Relaxed crystal structures

CsTlO2 (C2/c), relaxed in r2SCAN:
{"group": "C2/c", "cell": {"a": 8.314, "b": 9.201, "c": 6.028, "beta": 125.21}, "sites": [["Cs", "4e", 0, 0.366, 0.25], ["Tl", "4e", 0, -0.0701, 0.25], ["O", "8f", 0.1761, 0.0948, 0.1599]]}

CsTlO2 (I4/mcm), relaxed in r2SCAN:
{"group": "I4/mcm", "cell": {"a": 6.604, "c": 8.595}, "sites": [["Cs", "4a", 0, 0, 0.25], ["Tl", "4d", 0, 0.5, 0], ["O", "8h", 0.2094, 0.7094, 0]]}

CsTlO2 (C2/m), relaxed in r2SCAN:
{"group": "C2/m", "cell": {"a": 11.293, "b": 3.945, "c": 10.233, "beta": 118.12}, "sites": [["Cs", "4i", 0.577, 0, 0.3568], ["Tl", "4i", 0.2211, 0, 0.1151], ["O", "4i", 0.849, 0, 0.1082], ["O", "4i", 0.2601, 0, 0.3238]]}

CsTlO2 (R-3m), relaxed in r2SCAN:
{"group": "R-3m", "cell": {"a": 4.423, "c": 21.939}, "sites": [["Tl", "3a", 0, 0, 0], ["Cs", "3b", 0, 0, 0.5], ["O", "6c", 0, 0, 0.0875]]}

CsGaO2 (Ima2), relaxed in r2SCAN:
{"group": "Ima2", "cell": {"a": 5.91, "b": 8.346, "c": 5.815}, "sites": [["Ga", "4b", 0.25, 0.1263, 0], ["Cs", "4b", 0.25, 0.6275, 0.0025], ["O", "4a", 0, 0, 0.9466], ["O", "4b", 0.25, 0.2028, 0.2979]]}
